Relaxed surfaces of TiH2 (Fm-3m)

Miller indices refer to the conventional cell with roughly a = 4.4 Å. A slab's termination, or an adsorbate's site, needn't be the most stable one. Unless it was free, the lattice is the bulk crystal's, which may come from another functional.

A (111) slab (10 H and 5 Ti atoms, net moment 1.6 μB), relaxed in r2SCAN:
15
Lattice="3.1151 0 0 -1.5576 2.6978 0 0 0 26.1457" pbc="T T F"
H 1.558 0.899 7.133
Ti 0 0 7.969
H 0 1.799 8.567
H 0 0 9.848
Ti 0 1.799 10.529
H 1.558 0.899 11.16
H 0 1.799 12.432
Ti 1.558 0.899 13.073
H 0 0 13.714
H 1.558 0.899 14.985
Ti 0 0 15.617
H 0 1.799 16.298
H 0 0 17.578
Ti 0 1.799 18.177
H 1.558 0.899 19.013

A (110) slab (28 H and 14 Ti atoms, net moment 2.8 μB), relaxed in r2SCAN:
42
Lattice="3.1151 0 0 0 8.8109 0 0 0 25.6029" pbc="T T F"
H 1.558 3.24 7.329
H 1.558 5.564 7.369
Ti 0 4.392 7.744
H 0 1.114 8.7
H 0 7.685 8.729
Ti 1.558 2.193 8.974
Ti 1.558 6.612 9.018
H 0 3.221 9.095
H 0 5.566 9.104
Ti 0 0.017 10.282
H 1.558 1.079 10.45
H 1.558 3.257 10.536
H 1.558 5.509 10.543
H 1.558 7.764 10.455
Ti 0 4.383 10.6
H 0 1.073 11.961
Ti 1.558 6.657 12.029
H 0 7.768 11.965
Ti 1.558 2.147 12.071
H 0 3.227 12.078
H 0 5.543 12.071
Ti 0 0.056 13.532
H 1.558 5.471 13.532
H 1.558 7.786 13.525
H 1.558 1.13 13.642
H 1.558 3.246 13.638
Ti 0 4.357 13.574
Ti 1.558 6.631 15.003
H 0 3.249 15.148
H 0 5.505 15.06
H 0 7.757 15.067
H 0 1.124 15.153
Ti 1.558 2.186 15.321
H 1.558 5.447 16.499
H 1.558 7.792 16.508
Ti 0 0.01 16.629
Ti 0 4.401 16.584
H 1.558 1.089 16.902
H 1.558 3.328 16.874
Ti 1.558 6.622 17.859
H 0 5.45 18.234
H 0 7.774 18.274

A (331) slab (22 H and 11 Ti atoms, net moment 1.4 μB), relaxed in r2SCAN:
33
Lattice="3.1151 0 0 1.5576 6.7892 0 0 0 25.3121" pbc="T T F"
H 1.558 1.401 7.229
H 3.115 5.991 7.773
Ti 3.115 0.349 7.858
H 3.115 3.716 8.167
Ti 1.558 2.704 8.675
H 3.115 1.713 9.001
H 1.558 6.161 9.401
Ti 3.115 5.082 9.505
H 1.558 4.086 9.892
H 1.558 1.897 10.393
Ti 3.115 0.786 10.675
H 3.115 6.475 10.898
H 3.115 4.355 11.342
Ti 1.558 3.284 11.659
H 3.115 2.202 11.922
H 1.558 6.762 12.393
Ti 3.115 5.717 12.656
H 1.558 4.673 12.919
H 1.558 2.443 13.39
Ti 3.115 1.361 13.653
H 1.558 0.29 13.971
H 3.115 4.959 14.414
Ti 1.558 3.859 14.637
H 3.115 2.749 14.919
H 3.115 0.559 15.42
Ti 3.115 6.352 15.807
H 1.558 5.274 15.911
H 1.558 2.932 16.311
Ti 3.115 1.941 16.637
H 1.558 0.929 17.145
Ti 1.558 4.297 17.454
H 3.115 5.444 17.539
H 3.115 3.244 18.083
